Relaxed structures from a DFT study of gaseous InBr3(thf); name: tribromo(tetrahydrofuran)indium

They can include metastable forms and fragments. An ion may have rearranged or come apart. Learned potentials proposed many of the starting structures.

The neutral form of InBr3(thf) (3 Br, 4 C, 8 H, 1 In and 1 O atoms, singlet), relaxed in ωB97X-D3(BJ):
17
pbc="F F F"
In 1.963 -0.609 -1.643
Br 1.827 -3.009 -2.076
Br 0.606 0.846 -3.088
Br 3.969 0.372 -0.655
C -1.676 0.133 0.296
C -0.865 0.891 1.351
C 0.546 0.816 0.788
O 0.596 -0.469 0.098
C -0.747 -1.015 -0.067
H -1.85 0.77 -0.586
H -2.648 -0.223 0.666
H -0.92 0.379 2.326
H -1.195 1.93 1.49
H 0.736 1.611 0.049
H 1.347 0.816 1.538
H -0.852 -1.367 -1.103
H -0.837 -1.872 0.618

The cation of InBr3(thf) (3 Br, 4 C, 8 H, 1 In and 1 O atoms, charge +1, doublet), relaxed in ωB97X-D3(BJ):
17
pbc="F F F"
In 2.264 1.304 0.411
Br 3.133 2.091 -1.661
Br 3.248 -0.032 2.312
Br 1.769 2.465 2.6
C -1.227 -0.898 -1.153
C -1.657 -0.71 0.306
C -0.34 -0.446 1.015
O 0.468 0.258 0.003
C -0.155 0.163 -1.334
H -2.054 -0.76 -1.864
H -0.805 -1.902 -1.311
H -2.329 0.156 0.407
H -2.169 -1.59 0.719
H -0.413 0.209 1.894
H 0.199 -1.368 1.278
H 0.636 -0.095 -2.05
H -0.567 1.155 -1.572

The anion of InBr3(thf) (3 Br, 4 C, 8 H, 1 In and 1 O atoms, charge -1, doublet), relaxed in ωB97X-D3(BJ):
17
pbc="F F F"
In 2.135 -0.62 -1.89
Br 1.552 -3.19 -1.694
Br 0.28 1.008 -2.926
Br 3.887 0.44 -0.221
C -1.646 0.114 0.278
C -0.819 0.867 1.324
C 0.576 0.815 0.712
O 0.636 -0.449 0.021
C -0.689 -0.991 -0.156
H -1.863 0.771 -0.579
H -2.595 -0.285 0.669
H -0.839 0.338 2.292
H -1.16 1.901 1.49
H 0.726 1.623 -0.023
H 1.399 0.838 1.439
H -0.811 -1.284 -1.208
H -0.77 -1.895 0.471

The neutral form of InBr2(thf) (2 Br, 4 C, 8 H, 1 In and 1 O atoms, doublet), relaxed in ωB97X-D3(BJ):
16
pbc="F F F"
In -0.088 0.55 2.877
Br 1.577 -1.17 3.593
Br 0.898 2.608 1.817
C 0.383 -0.687 -1.375
C -0.467 0.586 -1.359
C -1.314 0.389 -0.111
O -0.478 -0.376 0.799
C 0.698 -0.879 0.101
H 1.296 -0.592 -1.98
H -0.199 -1.54 -1.762
H 0.172 1.474 -1.24
H -1.081 0.714 -2.262
H -2.222 -0.205 -0.307
H -1.592 1.332 0.382
H 1.57 -0.282 0.414
H 0.847 -1.921 0.412

The cation of InBr2(thf) (2 Br, 4 C, 8 H, 1 In and 1 O atoms, charge +1, singlet), relaxed in ωB97X-D3(BJ):
16
pbc="F F F"
In 0.276 0.47 2.795
Br 1.92 -1.062 3.545
Br -1.233 2.224 3.306
C 0.11 -0.962 -1.382
C -0.393 0.474 -1.568
C -0.858 0.855 -0.175
O 0.064 0.114 0.716
C 0.826 -0.902 -0.045
H 0.786 -1.286 -2.185
H -0.732 -1.67 -1.338
H 0.423 1.136 -1.898
H -1.21 0.55 -2.299
H -1.876 0.506 0.051
H -0.767 1.922 0.069
H 1.86 -0.536 -0.126
H 0.805 -1.834 0.535

The anion of InBr2(thf) (2 Br, 4 C, 8 H, 1 In and 1 O atoms, charge -1, singlet), relaxed in ωB97X-D3(BJ):
16
pbc="F F F"
In 1.164 -0.119 2.915
Br 2.995 0.612 1.021
Br -0.224 2.22 2.929
C 0.388 -0.223 -1.369
C -0.499 0.865 -0.735
C -1.352 0.07 0.246
O -0.46 -0.924 0.751
C 0.323 -1.384 -0.355
H 1.421 0.129 -1.496
H -0.001 -0.541 -2.351
H 0.116 1.579 -0.166
H -1.101 1.421 -1.471
H -2.209 -0.424 -0.26
H -1.713 0.661 1.099
H 1.313 -1.662 0.035
H -0.161 -2.28 -0.791
